Relaxed structures from a DFT study of interstitial H near the interface of amorphous Al2O3 on β-Ga2O3(-201)

They can include metastable forms and reference structures, such as a clean host or a free molecule. Learned potentials proposed many of the starting structures, and made any amorphous part.

A periodic cell (Al48Ga60HO162, charge -1), relaxed in HSE06:
271
Lattice="10.5862 0 0 0.3246 10.5813 0 0 0 25.3893" pbc="T T T"
Al 0.476 9.951 0.015
Ga 5.966 8.685 0.095
Ga 3.665 6.658 0.203
Ga 9.879 2.275 0.324
Ga 7.852 0.142 0.435
Ga 1.69 4.226 0.441
O 3.37 4.857 0.838
O 5.441 6.942 0.77
O 7.6 9.079 1.028
O 0.971 2.679 1.109
O 0.394 5.512 1.075
O 4.754 9.943 1.11
O 9.609 0.471 1.174
O 3.876 1.9 1.239
O 6.203 4.008 1.168
O 8.391 6.129 1.168
O 6.652 1.423 1.276
O 2.615 7.682 1.303
O 10.488 8.488 1.325
O 1.851 10.424 1.322
O 8.821 3.375 1.435
Ga 6.449 5.888 2.005
Ga 4.339 3.759 2.085
Ga 2.073 1.598 2.226
Ga 1.037 7.183 2.247
Ga 8.69 8.023 2.175
Ga 3.218 9.271 2.161
Ga 5.069 0.785 2.401
Ga 7.271 2.896 2.481
Ga 9.381 4.94 2.476
Ga 10.845 10.104 2.621
O 4.939 5.313 3.122
O 7.115 7.363 3.142
O 2.765 3.207 3.167
O 3.317 0.385 3.301
O 5.503 2.522 3.337
O 9.893 6.71 3.266
O 7.668 4.635 3.366
O 2.072 6.027 3.44
O 4.288 8.185 3.428
O 1.484 8.831 3.416
O 9.251 9.453 3.445
O 0.624 1.071 3.488
O 6.452 10.255 3.515
O 8.322 1.764 3.612
O 10.521 3.93 3.586
Ga 3.784 6.493 3.954
Ga 5.988 8.534 4.01
Ga 10.009 2.261 4.146
Ga 1.661 4.353 4.071
Ga 7.791 0.1 4.156
Ga 9.766 6.877 5.135
Ga 3.204 0.519 5.155
Ga 5.387 2.644 5.193
Ga 7.57 4.765 5.211
Ga 1.391 8.953 5.252
O 4.903 0.958 5.718
O 9.273 5.206 5.732
O 0.86 7.277 5.743
O 7.081 3.08 5.753
O 3.076 9.431 5.751
O 1.509 4.482 5.938
O 3.68 6.6 5.866
O 5.877 8.703 5.898
O 7.697 0.253 5.999
O 2.078 1.708 5.979
O 9.884 2.385 5.999
O 4.24 3.835 5.957
O 6.426 5.956 5.962
O 8.625 8.05 5.961
O 10.807 10.16 5.998
Ga 4.111 8.351 6.941
Ga 0.514 1.134 6.992
Ga 8.117 2.027 7.015
Ga 2.691 3.251 6.981
Ga 10.301 4.141 6.989
Ga 4.863 5.382 6.951
Ga 1.912 6.232 6.959
Ga 7.065 7.489 6.965
Ga 9.243 9.588 6.994
Ga 6.266 10.483 6.975
O 2.534 7.785 7.949
O 9.325 0.782 8.009
O 6.553 1.45 7.998
O 0.928 2.905 8
O 8.737 3.577 8.006
O 3.116 5.029 7.992
O 0.356 5.664 7.997
O 5.286 7.131 7.98
O 7.469 9.233 7.994
O 4.722 9.896 7.971
O 1.556 0.062 8.221
O 3.737 2.188 8.212
O 5.906 4.319 8.215
O 8.099 6.424 8.22
O 10.285 8.522 8.224
Ga 3.251 0.506 8.768
Ga 5.416 2.647 8.794
Ga 7.588 4.763 8.807
Ga 9.791 6.849 8.798
Ga 1.395 8.962 8.779
Ga 9.214 0.913 9.869
Ga 0.808 3.046 9.863
Ga 2.998 5.159 9.866
Ga 5.186 7.262 9.852
Ga 7.366 9.368 9.861
O 0.327 1.357 10.4
O 2.512 3.473 10.395
O 4.693 5.591 10.423
O 6.881 7.687 10.413
O 9.059 9.809 10.408
O 3.138 0.639 10.625
O 8.06 2.115 10.636
O 10.237 4.241 10.636
O 4.023 8.45 10.624
O 1.274 9.093 10.636
O 6.206 10.577 10.611
O 5.315 2.773 10.654
O 7.492 4.893 10.67
O 1.847 6.347 10.669
O 9.689 6.992 10.66
Ga 1.369 0.29 11.638
Ga 4.659 9.995 11.634
Ga 6.501 1.533 11.651
Ga 3.548 2.421 11.667
Ga 8.686 3.661 11.666
Ga 5.718 4.536 11.712
Ga 0.278 5.771 11.694
Ga 7.907 6.638 11.711
Ga 2.47 7.886 11.674
Ga 10.101 8.743 11.672
O 1.992 1.831 12.622
O 4.139 3.975 12.644
O 10.715 10.301 12.622
O 4.747 1.174 12.705
O 6.948 3.302 12.735
O 6.333 6.083 12.686
O 8.536 8.188 12.651
O 2.881 9.627 12.679
O 7.545 0.448 12.829
O 9.74 2.583 12.83
O 9.134 5.425 12.765
O 0.694 7.547 12.79
O 5.708 8.919 12.824
O 1.325 4.686 12.852
O 3.485 6.859 12.937
Ga 9.233 0.914 13.364
Ga 0.839 3.014 13.411
Ga 7.385 9.362 13.426
Ga 2.992 5.167 13.464
Ga 5.178 7.286 13.466
Al 4.686 1.199 14.516
Al 6.909 3.375 14.545
Al 2.79 9.765 14.459
Al 9.147 5.505 14.593
Al 0.565 7.654 14.613
O 4.464 10.142 14.923
O 6.315 1.748 14.972
O 8.568 3.883 15.049
O 0.198 5.978 15.101
O 1.322 0.31 15.162
O 9.105 0.996 15.194
O 0.753 2.972 15.236
O 5.697 4.524 15.205
O 2.157 8.264 15.166
O 3.556 2.306 15.32
O 2.933 5.099 15.262
O 8.024 6.689 15.297
O 5.359 7.376 15.302
O 7.281 9.497 15.258
O 9.995 8.78 15.401
Al 6.453 6.071 15.917
Al 7.305 0.697 16.136
Al 1.894 1.798 16.061
Al 4.083 3.885 16.112
Al 9.63 2.757 16.236
Al 5.569 9.056 16.163
Al 10.534 10.385 16.169
Al 1.359 5.101 16.418
Al 8.461 8.316 16.436
O 5.631 0.135 17.032
O 7.935 2.305 17.021
Al 2.337 8.295 16.979
O 0.115 1.397 17.136
O 10.445 4.197 17.201
O 3.951 9.037 17.245
O 2.6 3.959 17.26
O 1.51 6.747 17.345
O 6.75 8.093 17.332
O 8.707 10.233 17.253
O 6.951 5.26 17.38
O 1.051 9.469 17.44
O 2.618 1.024 17.561
O 5.027 3.578 17.703
O 9.304 7.205 17.691
Al 4.099 0.125 17.92
Al 6.919 3.423 18.087
Al 1.085 0.431 18.29
Al 8.236 5.925 18.369
Al 0.311 7.393 18.698
Al 3.574 4.069 18.77
Al 7.769 0.509 18.855
Al 10.196 4.093 18.942
O 8.433 4.232 18.981
O 6.609 1.896 19.142
Al 6.616 8.236 19.109
H 2.018 4.438 19.468
O 4.227 5.521 19.647
O 10.544 5.782 19.593
O 2.1 7.866 19.617
O 4.401 0.37 19.656
O 7.477 6.784 19.714
O 4.914 8.286 19.705
O 7.529 9.595 19.718
O 9.103 0.646 19.941
O 0.328 2.799 19.871
O 10.305 8.581 19.912
O 1.148 0.146 19.953
O 3.563 2.813 20.05
Al 3.604 7.108 20.099
Al 5.215 2.05 20.285
Al 1.906 3.196 20.672
Al 1.228 9.087 20.84
Al 4.403 9.658 20.776
Al 10.526 1.283 20.906
Al 9.061 9.578 20.863
O 5.859 3.693 21.012
Al 5.027 5.256 21.316
Al 0.272 5.832 21.334
Al 7.965 6.465 21.388
O 1.545 4.668 21.778
O 4.072 6.831 21.796
O 2.905 9.407 21.758
O 1.551 1.914 21.888
O 9.198 5.22 21.881
O 8.655 7.991 21.906
O 10.606 10.229 21.934
O 5.435 1.447 21.984
O 0.884 7.339 22.007
O 6.389 6.223 22.073
O 5.522 9.289 22.081
O 9.452 2.182 22.27
O 8.141 10.459 22.371
Al 6.147 0.029 22.748
Al 5.602 3.118 22.761
O 4.264 4.383 22.751
Al 5.464 7.615 22.808
Al 8.869 3.716 22.916
Al 9.264 0.619 23.211
Al 2.624 4.738 23.17
O 7.179 3.688 23.529
Al 3.102 9.402 23.538
Al 1.723 1.734 23.596
Al 8.623 8.308 23.64
Al 0.979 7.365 23.734
O 6.915 7.965 23.974
O 3.032 0.531 24.07
O 2.066 3.388 24.176
O 2.196 6.125 24.232
O 9.863 7.038 24.242
O 4.259 8.146 24.183
O 1.537 8.941 24.274
O 0.246 1.034 24.351
O 5.253 2.408 24.416
O 9.735 4.121 24.44
O 9.432 9.714 24.42
O 6.154 10.482 24.5
O 8.248 1.654 24.7
Al 4.456 0.967 25.124
Al 6.802 2.856 25.15
Al 9.582 5.655 25.295

A periodic cell (Al96Ga120HO324, charge +1), relaxed in HSE06:
541
Lattice="10.9108 10.5813 0 -10.2616 10.5813 0 0 0 25.3893" pbc="T T T"
Al 0.458 9.954 0.032
Al 0.776 20.542 0.002
Ga -4.616 8.708 0.12
Ga 5.959 8.702 0.103
Ga 3.666 6.669 0.227
Ga 3.987 17.268 0.203
Ga -0.721 2.275 0.335
Ga 1.68 4.247 0.437
Ga -2.431 10.746 0.425
Ga 8.138 10.752 0.398
Ga -0.393 12.846 0.356
Ga 2 14.829 0.449
O 3.366 4.865 0.812
O -5.151 6.967 0.758
O 5.443 6.957 0.756
O 3.687 15.464 0.793
O -2.981 9.095 1.024
O 7.609 9.091 0.991
O 0.979 2.674 1.053
O 0.392 5.525 1.061
O -5.83 9.97 1.099
O 4.764 9.976 1.096
O 9.909 11.062 1.135
O 1.304 13.261 1.077
O 0.722 16.118 1.061
O -2.199 6.147 1.162
O -0.671 11.063 1.176
O 6.975 12.042 1.247
O -6.385 12.505 1.239
O 4.205 12.51 1.241
O -4.062 14.616 1.165
O 6.521 14.622 1.161
O -1.869 16.734 1.154
O 2.608 7.707 1.294
O -0.102 8.507 1.318
O -8.75 10.443 1.299
O 1.844 10.442 1.323
O -3.615 12.031 1.264
O 2.924 18.296 1.274
O 0.218 19.092 1.29
O -1.79 3.401 1.391
O -1.46 13.982 1.405
Ga -4.146 5.909 2.003
Ga -3.822 16.484 2.009
Ga -5.932 14.357 2.085
Ga 4.655 14.366 2.07
Ga -1.901 8.043 2.185
Ga -7.379 9.293 2.157
Ga 3.213 9.293 2.163
Ga -8.196 12.197 2.224
Ga 2.393 12.197 2.236
Ga 1.356 17.788 2.237
Ga -1.581 18.625 2.167
Ga 1.034 7.207 2.256
Ga -5.201 11.388 2.417
Ga 5.386 11.392 2.417
Ga -1.218 4.961 2.473
Ga -3 13.495 2.484
Ga 7.587 13.498 2.48
Ga -0.895 15.545 2.472
Ga 0.253 10.122 2.633
Ga 0.573 20.705 2.604
O 2.744 3.23 3.144
O 4.923 5.333 3.109
O -3.481 7.379 3.133
O 7.106 7.384 3.123
O 3.075 13.819 3.139
O 5.249 15.913 3.102
O -0.698 6.726 3.263
O -6.956 10.979 3.294
O 3.637 10.981 3.299
O -4.766 13.119 3.337
O 5.827 13.116 3.332
O -0.373 17.312 3.252
O -2.921 4.644 3.361
O 2.068 6.042 3.431
O -6.305 8.199 3.41
O 4.284 8.199 3.416
O 1.478 8.845 3.417
O -1.34 9.468 3.446
O 9.245 9.471 3.422
O -2.601 15.232 3.361
O 2.392 16.627 3.419
O 1.799 19.429 3.397
O 0.608 1.093 3.46
O -4.137 10.267 3.507
O 6.454 10.266 3.497
O 0.94 11.677 3.48
O -0.071 3.936 3.557
O -1.942 12.36 3.6
O 8.647 12.358 3.59
O 0.252 14.523 3.56
Ga 3.777 6.51 3.961
Ga -4.607 8.548 4.011
Ga 5.983 8.549 4.01
Ga 4.101 17.091 3.952
Ga -0.584 2.276 4.149
Ga 1.648 4.37 4.07
Ga 1.974 14.957 4.063
Ga -2.476 10.697 4.16
Ga 8.114 10.696 4.15
Ga -0.261 12.862 4.152
Ga -0.824 6.877 5.14
Ga -0.499 17.458 5.129
Ga -3.017 4.763 5.212
Ga -7.062 11.098 5.156
Ga 3.526 11.095 5.161
Ga -4.879 13.226 5.2
Ga 5.711 13.223 5.194
Ga -2.696 15.346 5.213
Ga 1.71 19.534 5.241
Ga 1.385 8.95 5.259
O -1.312 5.201 5.727
O 0.857 7.273 5.743
O -7.514 9.426 5.74
O 3.074 9.425 5.749
O -5.362 11.536 5.713
O 5.228 11.534 5.711
O 7.407 13.657 5.748
O -0.99 15.785 5.721
O 1.184 17.857 5.729
O -3.182 13.66 5.75
O 1.5 4.482 5.936
O 3.673 6.601 5.869
O -4.716 8.703 5.896
O 5.871 8.703 5.895
O 1.828 15.063 5.929
O 4.001 17.18 5.859
O -0.707 2.386 5.997
O -4.163 5.952 5.959
O -1.967 8.048 5.963
O 0.215 10.157 6
O -2.57 10.835 6.001
O 8.018 10.833 5.992
O -8.192 12.288 5.973
O 2.396 12.284 5.976
O -0.384 12.968 6
O -6.03 14.415 5.957
O 4.562 14.411 5.951
O -3.844 16.534 5.959
O -1.643 18.629 5.951
O 0.541 20.741 5.987
Ga -6.482 8.348 6.939
Ga 4.102 8.346 6.947
Ga 5.184 15.958 6.942
Ga 0.51 1.13 6.986
Ga 2.683 3.247 6.979
Ga -0.292 4.139 6.995
Ga 4.856 5.378 6.95
Ga 1.903 6.229 6.966
Ga -3.526 7.485 6.963
Ga 7.059 7.485 6.957
Ga -1.349 9.583 6.997
Ga 9.239 9.583 6.982
Ga -4.327 10.48 6.978
Ga 6.261 10.477 6.974
Ga 0.833 11.711 6.992
Ga -2.153 12.605 7.021
Ga 8.436 12.605 7.015
Ga 3.011 13.828 6.972
Ga 0.031 14.72 6.989
Ga 2.23 16.81 6.952
O 2.852 18.361 7.943
O 0.92 2.897 8.002
O -1.855 3.57 8.01
O 3.106 5.02 7.997
O 0.349 5.659 8.005
O -5.305 7.122 7.976
O 5.279 7.122 7.981
O 2.527 7.779 7.957
O -3.125 9.227 7.998
O 7.464 9.224 7.99
O -5.873 9.893 7.97
O 4.717 9.89 7.972
O -0.944 11.357 8.013
O 9.644 11.354 8.004
O -3.718 12.028 8.002
O 6.874 12.023 7.998
O 1.247 13.479 7.996
O -1.532 14.156 8.007
O 3.436 15.601 7.983
O 0.675 16.242 7.99
O -2.495 6.419 8.227
O -0.311 8.516 8.237
O -8.715 10.641 8.223
O 1.871 10.638 8.229
O -6.536 12.768 8.218
O 4.052 12.764 8.212
O -4.367 14.897 8.222
O 6.223 14.896 8.217
O -2.174 17.001 8.219
O 0.013 19.1 8.221
Ga -3.005 4.757 8.808
Ga -0.804 6.842 8.808
Ga 1.386 8.956 8.785
Ga -7.019 11.083 8.766
Ga 3.569 11.081 8.766
Ga -4.856 13.223 8.798
Ga 5.733 13.222 8.786
Ga -2.683 15.34 8.806
Ga -0.479 17.425 8.787
Ga 1.711 19.537 8.768
Ga -5.397 7.235 9.844
Ga 5.179 7.231 9.849
Ga 0.8 3.025 9.865
Ga 2.989 5.129 9.869
Ga -3.224 9.346 9.864
Ga 7.36 9.34 9.854
Ga -1.053 11.472 9.871
Ga 9.534 11.471 9.859
Ga 1.129 13.602 9.857
Ga 3.324 15.712 9.853
O 0.315 1.339 10.415
O 2.498 3.448 10.417
O 4.68 5.566 10.44
O -3.711 7.667 10.429
O 6.868 7.666 10.425
O -1.535 9.79 10.425
O 9.048 9.791 10.418
O 0.645 11.919 10.413
O 2.829 14.032 10.401
O 5.012 16.151 10.432
O -6.562 8.419 10.623
O 4.02 8.407 10.645
O 1.273 9.065 10.649
O 6.198 10.541 10.621
O -4.383 10.553 10.629
O -7.129 11.199 10.631
O 3.46 11.195 10.63
O -2.208 12.67 10.649
O -0.031 14.794 10.635
O 1.594 19.654 10.632
O -0.356 4.215 10.651
O -3.098 4.871 10.68
O 1.842 6.303 10.703
O -0.903 6.963 10.679
O 8.385 12.663 10.656
O -4.958 13.333 10.664
O 5.636 13.331 10.652
O -2.779 15.454 10.676
O 2.171 16.896 10.659
O -0.581 17.55 10.655
Ga -5.932 9.967 11.626
Ga 4.651 9.959 11.629
Ga -8.899 10.84 11.63
Ga 1.69 10.842 11.639
Ga 6.811 12.085 11.637
Ga 2.796 18.431 11.647
Ga -1.905 3.636 11.667
Ga 0.27 5.732 11.712
Ga -2.681 6.612 11.722
Ga 2.465 7.847 11.683
Ga -0.489 8.714 11.679
Ga -3.772 12.094 11.655
Ga -6.725 12.97 11.677
Ga 3.867 12.973 11.661
Ga -1.583 14.218 11.658
Ga -4.559 15.09 11.716
Ga 6.039 15.092 11.707
Ga 0.597 16.323 11.67
Ga -2.365 17.189 11.708
Ga -0.167 19.295 11.66
O 0.127 10.274 12.632
O 2.318 12.379 12.636
O 0.449 20.852 12.634
O -4.253 6.05 12.703
O -2.054 8.162 12.668
O -7.702 9.587 12.67
O 2.895 9.596 12.688
O -5.531 11.74 12.734
O 5.067 11.738 12.717
O -8.274 12.361 12.653
O -3.329 13.86 12.742
O 7.267 13.858 12.744
O -6.133 14.52 12.672
O 4.464 14.523 12.654
O -3.935 16.632 12.707
O -1.732 18.738 12.653
O -1.46 5.388 12.8
O 0.694 7.515 12.808
O -4.896 8.897 12.838
O 7.833 11.006 12.845
O -0.539 13.151 12.846
O -1.136 15.977 12.77
O 1.022 18.091 12.763
O -0.866 2.569 12.862
O 1.291 4.638 12.899
O 5.685 8.899 12.861
O -2.735 11.02 12.854
O 1.633 15.246 12.85
O 3.464 6.82 12.981
O 3.797 17.413 12.95
Ga 9.529 11.471 13.318
Ga 0.833 2.954 13.444
Ga -3.213 9.342 13.413
Ga 7.376 9.326 13.417
Ga -1.033 11.471 13.353
Ga 1.157 13.57 13.394
Ga 3.304 15.714 13.443
Ga 2.966 5.121 13.472
Ga -5.414 7.254 13.457
Ga 5.165 7.252 13.47
Al -7.754 9.678 14.434
Al 2.82 9.722 14.457
Al -5.608 11.775 14.542
Al 5.014 11.781 14.513
Al -3.378 13.933 14.537
Al 7.224 13.934 14.536
Al -1.43 5.449 14.627
Al 0.577 7.623 14.621
Al -1.119 16.045 14.589
Al 0.899 18.176 14.564
O -6.112 10.117 14.942
O 4.485 10.149 14.98
O -3.972 12.318 15.017
O 6.644 12.31 15.018
O -2.039 3.824 15.132
O 0.2 5.953 15.147
O -1.722 14.433 15.083
O 0.518 16.525 15.107
O 2.181 8.229 15.179
O -8.919 10.743 15.21
O 1.644 10.817 15.155
O 9.405 11.503 15.171
O -1.164 11.554 15.193
O 1.081 13.493 15.226
O -4.603 15.073 15.215
O 6.008 15.084 15.208
O 2.488 18.782 15.154
O 0.709 2.784 15.268
O 2.867 4.986 15.278
O -2.555 6.643 15.328
O -5.233 7.356 15.306
O 5.358 7.357 15.32
O -3.304 9.472 15.258
O 7.296 9.478 15.274
O 3.22 15.603 15.251
O -2.246 17.23 15.308
O -0.283 19.302 15.308
O -0.583 8.743 15.412
O -6.763 12.816 15.442
O 3.872 12.87 15.357
Al -4.143 6.047 15.906
Al -3.828 16.609 15.898
Al 10.599 10.296 16.023
Al 2.198 12.288 16.014
Al -2.937 11.237 16.112
Al 7.69 11.206 16.085
Al -6.219 14.429 16.132
Al 4.393 14.461 16.093
Al -5.005 9.035 16.154
Al 5.589 9.029 16.187
Al -0.072 10.347 16.18
Al -8.475 12.206 16.156
Al -0.609 13.299 16.221
Al -0.93 2.649 16.262
Al -2.117 8.29 16.426
Al 8.48 8.257 16.391
Al 1.698 15.697 16.423
Al 1.379 5.156 16.48
Al 2.356 8.314 16.983
Al 2.649 18.877 16.959
O -4.605 10.674 17.073
O 0.452 11.948 17.124
O 8.28 12.739 17.146
O -2.279 12.82 17.085
O 0.063 1.203 17.165
O -0.073 4.117 17.202
O -6.667 9.056 17.246
O -1.852 10.197 17.237
O 6.054 10.687 17.151
O 0.22 14.748 17.186
O -3.831 8.071 17.339
O 6.777 8.081 17.347
O 3.978 9.047 17.268
O 8.809 10.146 17.289
O 1.882 17.308 17.337
O -3.671 5.248 17.397
O 1.512 6.79 17.361
O 2.973 14.717 17.41
O -3.345 15.831 17.392
O 1.19 19.836 17.437
O 2.666 4.2 17.471
O 1.052 9.454 17.465
O 2.95 11.601 17.546
O -1.277 7.196 17.711
O -7.576 11.692 17.667
O -5.163 14.099 17.686
O 5.41 14.114 17.666
O -0.943 17.755 17.666
Al 4.441 10.72 17.927
Al -6.128 10.669 17.95
Al -3.286 13.987 18.088
Al 7.277 14.011 18.091
Al 1.419 11.007 18.287
Al -2.071 16.545 18.347
Al -2.398 5.964 18.359
H -8.15 11.552 18.46
Al 10.707 10.458 18.596
Al 0.67 18.024 18.581
Al 3.835 4.141 18.748
Al 0.326 7.444 18.692
Al 7.951 11.201 18.739
Al 4.119 14.715 18.714
Al -2.463 11.139 18.809
Al -0.373 4.139 18.925
Al -0.059 14.725 18.913
O -2.126 4.271 18.959
O -1.808 14.865 18.977
Al -3.952 8.289 19.106
Al 6.629 8.307 19.107
O -3.636 12.509 19.175
O 6.894 12.571 19.218
O 0.404 16.398 19.543
O 0.111 5.775 19.56
O 2.115 7.935 19.628
O 4.464 16.169 19.649
O 2.394 18.52 19.609
O 4.187 5.59 19.678
O -3.121 6.818 19.722
O -5.673 8.377 19.684
O 4.931 8.37 19.717
O -3.04 9.65 19.7
O 7.526 9.7 19.703
O -5.886 11.042 19.682
O 4.68 11.052 19.676
O 9.491 11.333 19.666
O -2.755 17.437 19.71
O 0.027 19.411 19.718
O -9.185 10.805 19.784
O 0.444 2.95 19.914
O -0.281 8.606 19.924
O -1.127 11.285 19.895
O 0.763 13.505 19.872
O 1.484 10.786 19.96
O -6.772 13.547 20.022
O 3.781 13.555 20.005
Al 3.615 7.203 20.124
Al 3.916 17.791 20.084
Al -5.038 12.67 20.29
Al 5.478 12.698 20.31
Al 1.944 3.122 20.831
Al -6.161 9.73 20.797
Al 4.402 9.739 20.8
Al 2.235 13.687 20.827
Al 1.584 19.762 20.808
Al -0.028 1.366 20.881
Al 1.228 9.13 20.851
Al -1.53 9.627 20.865
Al 8.98 9.636 20.892
Al 0.251 11.88 20.905
O -4.449 14.323 20.982
O 6.093 14.342 20.993
Al 0.315 5.849 21.309
Al 5.32 15.922 21.343
Al 0.636 16.435 21.286
Al 5.03 5.321 21.351
Al -2.616 6.519 21.397
Al -2.277 17.094 21.381
O 1.668 4.7 21.681
O -7.691 9.491 21.734
O 1.971 15.287 21.666
O -1.362 5.261 21.831
O -6.509 6.919 21.768
O 4.093 6.89 21.808
O 2.911 9.451 21.773
O 10.552 10.303 21.817
O -1.028 15.847 21.832
O 1.564 1.835 21.928
O -1.947 8.049 21.919
O 0.009 10.262 21.92
O 1.166 17.986 21.938
O -1.601 18.65 21.885
O 0.899 7.346 22.007
O -4.856 12.078 21.983
O 5.688 12.099 21.994
O 1.88 12.442 21.959
O -4.2 6.269 22.073
O 6.41 6.276 22.06
O -5.054 9.344 22.09
O 5.547 9.354 22.075
O -1.119 2.239 22.19
O -0.78 12.808 22.243
O -2.445 10.555 22.329
O 8.122 10.616 22.266
Al 6.464 10.696 22.744
O 4.292 4.436 22.775
Al -5.111 7.672 22.825
Al 5.478 7.679 22.815
Al -4.102 10.671 22.756
Al -4.654 13.737 22.772
Al 5.907 13.765 22.78
O 4.59 15.046 22.784
Al -1.714 3.764 22.89
Al -1.378 14.335 22.905
Al 2.653 4.795 23.178
Al -1.003 11.242 23.219
Al 9.569 11.274 23.194
Al 2.943 15.367 23.176
O -3.406 3.726 23.494
Al -7.484 9.441 23.539
O -3.072 14.301 23.5
Al 3.099 9.438 23.564
Al 1.732 1.745 23.663
Al 0.974 7.395 23.738
Al -1.965 8.317 23.667
Al 2.048 12.324 23.681
Al 1.286 17.994 23.683
Al -1.637 18.884 23.661
O -3.676 7.994 23.983
O 6.919 7.994 23.961
O 2.049 3.432 24.132
O -7.213 11.141 24.088
O 3.372 11.142 24.103
O 2.359 14.016 24.149
O 2.202 6.167 24.218
O -0.727 7.059 24.238
O -6.338 8.18 24.166
O 4.278 8.201 24.182
O 2.492 16.764 24.173
O -0.402 17.64 24.211
O 1.837 19.57 24.217
O 0.224 1.05 24.317
O 1.526 8.972 24.268
O 9.412 9.751 24.342
O -0.848 4.164 24.396
O -1.172 9.743 24.404
O 0.555 11.625 24.362
O -4.991 13.017 24.414
O 5.587 13.032 24.417
O -0.518 14.758 24.404
O -4.402 10.515 24.503
O 6.2 10.53 24.494
O 8.578 12.268 24.649
O -2.006 12.266 24.684
Al -5.777 11.572 25.146
Al 4.811 11.578 25.148
Al -3.443 13.475 25.156
Al 7.14 13.483 25.153
Al -1.008 5.673 25.294
Al -0.674 16.264 25.29
